Relaxed structures from a DFT study of Ga on As's site at the Ga core of the 30° Shockley partial in GaAs (F-43m)

They can include metastable forms and reference structures, such as a clean host or a free molecule. Learned potentials proposed many of the starting structures, and made any amorphous part.

The defect in the dipole's cell (As287Ga289, charge -1, net moment 1 μB), relaxed in r2SCAN:
576
Lattice="21.4436 -19.6645 0.9696 20.3312 19.6645 -0.8532 0 0 16.0337" pbc="T T T"
As 12.492 9.399 -0.365
Ga 28.725 10.225 -0.279
As 17.198 6.128 -0.188
Ga 19.516 6.941 -0.15
Ga 26.457 6.943 -0.186
As 19.488 9.395 -0.171
As 26.427 9.391 -0.202
Ga 14.824 10.218 -0.248
Ga 21.804 10.208 -0.158
As 14.843 12.68 -0.237
Ga 17.17 13.502 -0.159
Ga 24.115 13.477 -0.153
As 21.917 2.851 -0.063
Ga 17.264 3.677 -0.12
Ga 24.218 3.671 -0.077
As 24.154 6.123 -0.141
As 21.803 12.662 -0.132
As 24.134 15.93 -0.084
As 17.22 15.963 -0.096
Ga 15.218 0.408 0.042
Ga 19.553 16.783 -0.048
As 12.97 -0.46 0.109
Ga 22.04 0.399 0.055
Ga 12.989 -2.92 0.274
Ga 26.85 -2.872 0.254
As 29.288 -6.945 0.403
As 31.637 -3.597 0.408
Ga 10.733 -6.304 0.466
Ga 31.617 -6.081 0.492
As 10.758 -3.897 0.468
As 8.394 -7.008 0.598
Ga 6.101 -2.905 0.722
Ga 34.001 -2.794 0.804
As 6.137 -0.433 0.881
Ga 3.897 0.436 0.961
As 41.137 -0.414 1.053
Ga 38.828 0.417 1.069
As 34.125 -0.342 1.216
As 4.219 2.88 1.197
Ga 6.585 3.677 1.272
As 6.636 6.138 1.368
Ga 34.477 3.778 1.512
As 34.521 6.212 1.544
Ga 8.981 6.925 1.55
Ga 11.326 10.249 1.611
As 11.43 2.805 1.672
As 32.185 3.002 1.712
As 13.691 6.125 1.715
Ga 29.901 7.017 1.709
As 29.89 9.449 1.711
As 9.585 -0.626 1.765
Ga 13.746 3.668 1.791
As 27.62 6.141 1.815
Ga 16.017 6.944 1.798
As 15.999 9.401 1.769
As 22.964 9.389 1.844
Ga 18.322 10.22 1.826
Ga 25.273 10.205 1.812
As 18.331 12.678 1.848
As 25.265 12.654 1.834
As 18.443 2.855 1.91
As 25.38 2.855 1.937
Ga 20.752 3.671 1.93
Ga 27.672 3.686 1.891
As 20.685 6.123 1.864
Ga 22.996 6.937 1.864
Ga 20.652 13.492 1.877
As 20.695 15.948 1.947
Ga 23.013 16.776 1.942
As 30.024 -0.412 2.018
Ga 11.776 0.388 2.043
As 16.307 -0.418 2.094
As 23.212 -0.423 2.073
Ga 18.599 0.406 2.065
Ga 25.504 0.402 2.057
As 18.712 -16.79 2.185
Ga 21.029 -15.961 2.158
As 21.099 -13.504 2.241
As 21.043 -3.686 2.194
Ga 16.416 -2.87 2.207
Ga 23.353 -2.874 2.202
Ga 16.499 -12.661 2.306
Ga 23.421 -12.688 2.256
As 16.502 -10.213 2.331
As 23.445 -10.23 2.286
Ga 18.811 -9.402 2.286
Ga 25.771 -9.419 2.333
As 18.789 -6.951 2.271
As 25.762 -6.962 2.308
Ga 14.162 -6.158 2.341
Ga 21.1 -6.139 2.257
As 14.127 -3.708 2.289
As 28.046 -3.687 2.296
Ga 30.365 -2.832 2.334
Ga 28.088 -6.144 2.381
Ga 9.562 -3.014 2.403
Ga 32.163 0.645 2.378
As 30.447 -10.263 2.479
Ga 11.881 -9.442 2.464
As 11.871 -7.007 2.484
As 32.789 -6.939 2.53
Ga 7.24 -6.201 2.621
Ga 35.131 -6.146 2.728
As 7.253 -3.758 2.672
As 35.18 -3.686 2.796
Ga 7.497 0.4 2.768
Ga 37.534 -2.885 2.901
As 2.789 -0.423 2.949
Ga 0.502 0.42 2.988
As 37.769 -0.431 3.098
Ga 35.492 0.377 3.171
As 7.803 2.82 3.262
As 35.612 2.863 3.448
Ga 10.179 3.587 3.603
As 10.164 6.072 3.583
Ga 33.377 7.008 3.57
As 12.494 9.403 3.642
Ga 31.087 3.849 3.733
As 31.053 6.264 3.705
Ga 12.493 6.928 3.693
Ga 28.738 10.229 3.74
As 14.937 2.852 3.838
As 17.195 6.124 3.818
Ga 26.467 6.951 3.826
As 19.489 9.398 3.834
As 26.433 9.401 3.81
Ga 14.826 10.219 3.76
Ga 21.806 10.215 3.848
As 14.845 12.681 3.776
As 28.846 2.861 3.878
Ga 17.257 3.67 3.891
Ga 24.226 3.671 3.937
As 24.163 6.125 3.871
Ga 19.513 6.942 3.857
As 21.813 12.671 3.871
Ga 17.176 13.492 3.859
Ga 24.128 13.491 3.853
As 17.23 15.948 3.938
As 24.173 15.948 3.915
Ga 28.919 0.382 4.049
As 21.924 2.854 3.95
Ga 19.56 16.775 3.971
As 12.793 -0.439 4.13
As 19.774 -0.415 4.078
As 26.636 -0.425 4.095
Ga 15.093 0.405 4.061
Ga 22.07 0.403 4.073
As 22.174 -16.785 4.153
Ga 17.573 -15.959 4.212
Ga 24.509 -15.959 4.175
As 17.577 -3.686 4.216
As 24.532 -3.694 4.229
Ga 19.878 -2.867 4.188
As 17.639 -13.5 4.29
As 24.581 -13.502 4.261
Ga 19.95 -12.682 4.256
Ga 26.917 -12.694 4.332
As 19.965 -10.225 4.287
As 26.949 -10.23 4.35
Ga 15.349 -9.403 4.348
Ga 22.281 -9.411 4.287
As 15.327 -6.957 4.337
As 22.265 -6.957 4.27
Ga 17.63 -6.137 4.276
Ga 24.585 -6.148 4.298
Ga 12.945 -2.889 4.278
Ga 26.85 -2.872 4.269
As 13.047 -10.226 4.445
As 29.296 -6.941 4.409
As 31.655 -3.589 4.405
Ga 29.284 -9.415 4.458
Ga 10.685 -6.153 4.473
Ga 31.627 -6.074 4.498
As 10.653 -3.693 4.473
As 8.389 -6.99 4.614
Ga 6.163 -2.897 4.722
Ga 34.043 -2.854 4.814
As 6.374 -0.434 4.815
Ga 4.062 0.411 4.91
Ga 32.264 0.644 4.865
As 41.152 -0.424 5.102
As 34.396 -0.44 5.201
Ga 38.868 0.416 5.153
As 4.245 2.868 5.19
Ga 6.602 3.661 5.265
As 6.647 6.127 5.363
Ga 34.521 3.76 5.481
As 34.538 6.2 5.542
Ga 8.988 6.919 5.554
Ga 11.327 10.249 5.62
As 11.4 2.798 5.687
As 32.245 2.962 5.671
As 13.684 6.115 5.726
Ga 29.917 6.991 5.747
As 29.895 9.433 5.734
Ga 13.726 3.653 5.806
As 27.626 6.136 5.825
Ga 16.012 6.934 5.804
As 16.001 9.389 5.772
Ga 18.324 10.211 5.835
Ga 25.268 10.207 5.821
As 25.259 12.656 5.847
As 18.439 2.857 5.919
Ga 20.748 3.673 5.937
Ga 27.689 3.68 5.869
As 20.681 6.126 5.871
Ga 22.992 6.94 5.868
As 22.959 9.392 5.851
As 18.341 12.666 5.858
Ga 20.662 13.489 5.884
Ga 23.036 16.78 5.942
As 30.273 -0.353 6.006
As 25.393 2.852 5.95
As 20.716 15.944 5.954
As 16.297 -0.416 6.065
As 23.225 -0.419 6.105
Ga 11.596 0.373 6.121
Ga 18.588 0.407 6.051
Ga 25.527 0.4 6.102
As 18.716 -16.785 6.197
Ga 21.033 -15.957 6.171
As 21.043 -3.684 6.207
Ga 16.401 -2.867 6.205
Ga 23.355 -2.872 6.214
As 21.103 -13.5 6.251
Ga 16.507 -12.659 6.311
Ga 23.424 -12.68 6.266
As 16.505 -10.211 6.342
As 23.451 -10.223 6.294
Ga 18.813 -9.4 6.297
Ga 25.778 -9.411 6.342
As 25.776 -6.951 6.315
As 18.788 -6.948 6.284
Ga 14.155 -6.148 6.34
Ga 21.1 -6.136 6.268
As 14.109 -3.698 6.282
As 28.082 -3.664 6.299
Ga 30.411 -2.794 6.338
Ga 11.874 -9.425 6.449
As 11.859 -6.988 6.445
Ga 28.106 -6.127 6.386
As 30.45 -10.267 6.486
As 32.788 -6.938 6.542
Ga 7.23 -6.192 6.639
Ga 9.529 -2.964 6.56
Ga 35.133 -6.16 6.75
As 7.234 -3.757 6.712
As 35.183 -3.703 6.83
Ga 37.53 -2.878 6.924
As 2.884 -0.42 6.904
Ga 7.4 0.404 6.924
As 9.572 -0.599 7.027
Ga 0.602 0.419 6.964
As 37.723 -0.415 7.153
Ga 35.434 0.454 7.234
As 7.763 2.834 7.288
As 35.613 2.907 7.469
Ga 10.152 3.579 7.617
As 10.156 6.065 7.596
Ga 33.38 7.003 7.567
As 12.492 9.395 7.648
Ga 31.128 3.677 7.741
As 31.094 6.146 7.714
Ga 12.486 6.923 7.7
Ga 28.725 10.235 7.74
As 14.94 2.846 7.846
As 17.193 6.13 7.829
Ga 26.459 6.943 7.828
As 19.486 9.397 7.847
As 26.427 9.393 7.815
Ga 14.83 10.198 7.765
As 14.858 12.651 7.779
As 28.842 2.875 7.889
Ga 17.25 3.677 7.898
Ga 24.222 3.672 7.938
As 24.153 6.124 7.876
Ga 19.511 6.943 7.866
Ga 21.802 10.214 7.858
As 21.805 12.668 7.886
Ga 17.182 13.485 7.863
Ga 24.117 13.49 7.864
As 17.243 15.941 7.943
As 24.15 15.943 7.934
Ga 29.105 0.438 8.024
As 21.918 2.852 7.955
Ga 19.577 16.774 7.976
As 12.895 -0.434 8.111
As 19.734 -0.414 8.086
As 26.777 -0.411 8.094
Ga 15.156 0.397 8.065
Ga 22.036 0.4 8.078
As 22.198 -16.784 8.153
Ga 17.591 -15.954 8.229
Ga 24.528 -15.962 8.173
As 17.558 -3.68 8.223
As 24.548 -3.683 8.231
Ga 19.864 -2.865 8.195
As 17.645 -13.496 8.3
As 24.591 -13.504 8.262
Ga 19.955 -12.678 8.266
Ga 26.927 -12.703 8.332
As 19.972 -10.222 8.294
Ga 22.288 -9.407 8.295
As 15.31 -6.951 8.344
As 22.274 -6.951 8.276
Ga 17.617 -6.132 8.284
Ga 24.595 -6.139 8.302
Ga 12.948 -2.888 8.289
Ga 26.871 -2.865 8.267
As 13.03 -10.214 8.445
As 26.952 -10.237 8.355
Ga 15.338 -9.401 8.354
As 29.296 -6.943 8.417
As 31.649 -3.588 8.424
Ga 29.285 -9.419 8.464
Ga 10.722 -6.248 8.488
Ga 31.625 -6.074 8.512
As 10.712 -3.843 8.49
As 8.393 -6.997 8.617
Ga 6.12 -2.872 8.742
Ga 34.032 -2.85 8.842
As 6.207 -0.408 8.91
Ga 3.951 0.421 8.971
As 41.248 -0.428 9.078
Ga 38.973 0.414 9.12
As 34.308 -0.411 9.211
As 4.222 2.874 9.212
Ga 6.585 3.668 9.283
As 6.637 6.13 9.382
Ga 34.531 3.769 9.527
As 34.537 6.206 9.547
Ga 8.982 6.914 9.564
Ga 11.323 10.238 9.625
As 11.413 2.793 9.694
As 13.684 6.121 9.733
Ga 29.917 6.992 9.705
As 29.894 9.432 9.718
As 32.259 2.934 9.787
Ga 13.726 3.661 9.807
As 27.626 6.138 9.824
Ga 16.011 6.94 9.817
As 15.996 9.397 9.792
Ga 18.32 10.215 9.847
Ga 25.268 10.206 9.826
As 18.431 2.855 9.926
As 25.389 2.853 9.947
Ga 20.742 3.671 9.943
Ga 27.68 3.684 9.891
As 20.678 6.124 9.88
Ga 22.989 6.939 9.877
As 22.958 9.39 9.86
As 18.333 12.672 9.876
As 25.26 12.655 9.852
Ga 20.653 13.491 9.899
As 9.508 -0.608 9.951
As 20.704 15.946 9.978
Ga 23.023 16.778 9.964
As 16.269 -0.415 10.115
As 23.24 -0.419 10.079
As 30.203 -0.399 10.131
Ga 11.692 0.365 10.091
Ga 18.567 0.406 10.081
Ga 25.546 0.4 10.056
As 18.743 -16.785 10.204
Ga 21.051 -15.957 10.175
As 21.047 -3.682 10.205
Ga 16.395 -2.865 10.225
Ga 23.36 -2.871 10.213
As 21.112 -13.5 10.258
Ga 16.511 -12.658 10.32
Ga 23.432 -12.686 10.27
As 16.506 -10.21 10.343
As 23.451 -10.228 10.301
Ga 18.815 -9.398 10.3
Ga 25.776 -9.419 10.346
As 25.768 -6.96 10.322
As 18.791 -6.947 10.283
Ga 21.103 -6.135 10.27
As 14.1 -3.692 10.302
As 28.059 -3.683 10.307
Ga 14.149 -6.143 10.358
Ga 28.094 -6.145 10.394
Ga 30.39 -2.856 10.378
As 30.444 -10.274 10.496
Ga 11.874 -9.426 10.476
As 11.856 -6.987 10.501
As 32.785 -6.955 10.548
Ga 9.541 -2.959 10.473
Ga 32.437 0.566 10.484
Ga 7.231 -6.192 10.637
Ga 35.136 -6.184 10.737
As 7.246 -3.755 10.698
As 35.174 -3.75 10.828
Ga 37.52 -2.901 10.922
Ga 7.521 0.396 10.902
As 2.832 -0.422 10.977
Ga 0.544 0.415 11.032
As 37.862 -0.449 11.095
Ga 35.622 0.402 11.185
As 7.778 2.833 11.296
As 35.672 2.889 11.459
Ga 10.154 3.579 11.615
As 10.16 6.066 11.606
Ga 33.384 7.004 11.57
Ga 31.074 3.834 11.732
As 31.06 6.252 11.714
Ga 12.488 6.924 11.71
As 12.49 9.398 11.661
Ga 28.736 10.226 11.74
As 17.188 6.122 11.839
Ga 26.463 6.951 11.831
As 26.431 9.4 11.82
Ga 14.822 10.216 11.785
As 14.837 12.677 11.804
As 14.925 2.845 11.854
As 28.832 2.876 11.898
Ga 17.247 3.667 11.909
Ga 24.22 3.672 11.94
As 24.159 6.125 11.88
Ga 19.508 6.939 11.875
As 19.485 9.394 11.855
Ga 21.803 10.211 11.866
As 21.81 12.667 11.893
Ga 17.166 13.494 11.881
Ga 24.124 13.487 11.871
As 24.168 15.944 11.943
As 21.919 2.853 11.957
As 17.215 15.951 11.966
Ga 19.546 16.776 11.993
As 19.769 -0.417 12.076
As 26.662 -0.424 12.104
Ga 15.063 0.399 12.101
Ga 22.064 0.402 12.065
Ga 28.942 0.41 12.064
As 22.181 -16.787 12.177
Ga 24.512 -15.964 12.191
Ga 17.614 -15.931 12.231
As 17.575 -3.687 12.223
As 24.538 -3.69 12.241
Ga 19.877 -2.868 12.198
As 12.75 -0.437 12.192
As 17.659 -13.479 12.307
As 24.58 -13.508 12.279
Ga 19.966 -12.669 12.272
Ga 26.912 -12.703 12.344
As 19.973 -10.215 12.301
Ga 22.289 -9.405 12.301
As 15.326 -6.957 12.344
As 22.27 -6.952 12.284
Ga 17.63 -6.138 12.288
Ga 24.59 -6.145 12.311
Ga 12.935 -2.884 12.308
Ga 26.859 -2.876 12.28
As 13.047 -10.229 12.447
As 26.937 -10.243 12.366
Ga 15.349 -9.403 12.358
As 29.268 -6.974 12.426
As 31.604 -3.675 12.425
Ga 29.269 -9.439 12.473
Ga 10.68 -6.151 12.509
Ga 31.592 -6.131 12.518
As 10.643 -3.69 12.524
As 8.386 -6.995 12.622
Ga 6.156 -2.904 12.744
Ga 33.933 -2.827 12.752
Ga 34.26 -0.456 12.949
As 6.34 -0.44 12.893
Ga 4.042 0.413 12.972
As 41.139 -0.423 13.131
Ga 38.843 0.408 13.19
As 4.238 2.872 13.217
Ga 6.589 3.678 13.284
Ga 32.213 0.688 13.392
As 6.639 6.137 13.387
Ga 34.538 3.774 13.489
As 34.535 6.212 13.551
Ga 8.983 6.92 13.571
Ga 11.324 10.245 13.639
As 11.38 2.778 13.717
As 32.211 3.066 13.735
As 13.675 6.106 13.745
Ga 29.903 7.008 13.741
As 29.891 9.442 13.735
Ga 13.718 3.64 13.823
As 27.616 6.145 13.834
Ga 16.006 6.93 13.826
As 15.994 9.389 13.798
Ga 25.269 10.2 13.835
As 18.442 2.855 13.931
Ga 20.75 3.671 13.95
Ga 27.66 3.695 13.886
As 20.683 6.123 13.887
Ga 22.994 6.936 13.883
As 22.959 9.387 13.867
Ga 18.319 10.209 13.854
As 25.256 12.647 13.864
As 18.333 12.666 13.878
Ga 20.654 13.486 13.903
As 25.373 2.855 13.955
As 20.702 15.941 13.975
Ga 23.02 16.776 13.962
As 16.318 -0.423 14.072
As 23.201 -0.424 14.097
As 30.15 -0.382 14.094
Ga 18.604 0.406 14.059
Ga 25.488 0.402 14.083
As 18.719 -16.787 14.223
Ga 21.034 -15.958 14.194
As 21.042 -3.687 14.217
Ga 16.414 -2.874 14.221
Ga 23.353 -2.875 14.224
As 21.103 -13.5 14.27
Ga 16.509 -12.653 14.324
Ga 23.423 -12.682 14.283
As 23.447 -10.225 14.311
Ga 18.815 -9.399 14.311
As 25.767 -6.956 14.334
As 18.79 -6.949 14.296
Ga 21.101 -6.139 14.282
As 14.124 -3.711 14.29
As 28.063 -3.674 14.322
Ga 11.62 0.37 14.252
As 16.506 -10.206 14.354
Ga 25.773 -9.416 14.359
Ga 14.164 -6.16 14.355
Ga 28.095 -6.138 14.405
Ga 30.399 -2.838 14.361
As 30.445 -10.269 14.505
Ga 11.88 -9.445 14.459
As 11.872 -7.012 14.455
As 32.781 -6.948 14.56
Ga 9.526 -3.013 14.631
Ga 7.23 -6.213 14.651
As 7.225 -3.776 14.732
Ga 35.115 -6.124 14.763
As 35.127 -3.663 14.81
Ga 37.467 -2.855 14.925
As 2.835 -0.422 14.942
Ga 0.555 0.417 15
Ga 7.335 0.423 14.983
As 37.519 -0.378 15.115
Ga 35.146 0.546 15.162
As 9.512 -0.62 15.256
As 7.754 2.845 15.308
As 35.586 2.945 15.506
Ga 10.148 3.592 15.639
As 10.153 6.074 15.616
Ga 33.376 7.001 15.585
As 31.06 6.221 15.728
Ga 12.487 6.925 15.72
Ga 31.055 3.785 15.769
As 14.952 2.848 15.861
As 28.8 2.891 15.899
Ga 28.931 0.444 16.037
As 19.744 -0.418 16.096
As 26.656 -0.421 16.094
As 22.188 -16.787 16.179
Ga 24.517 -15.958 16.194
Ga 17.577 -15.946 16.241
As 17.57 -3.687 16.237
Ga 19.872 -2.869 16.21
As 17.635 -13.49 16.316
As 24.584 -13.502 16.283
Ga 19.949 -12.678 16.282
As 19.967 -10.223 16.312
Ga 22.283 -9.411 16.313
As 22.267 -6.956 16.294
Ga 17.624 -6.138 16.3
Ga 24.586 -6.146 16.321
As 24.532 -3.691 16.25
Ga 26.919 -12.698 16.353
As 26.947 -10.234 16.375
Ga 15.342 -9.406 16.371
As 15.319 -6.958 16.359
As 13.034 -10.221 16.461
Ga 29.28 -9.419 16.481
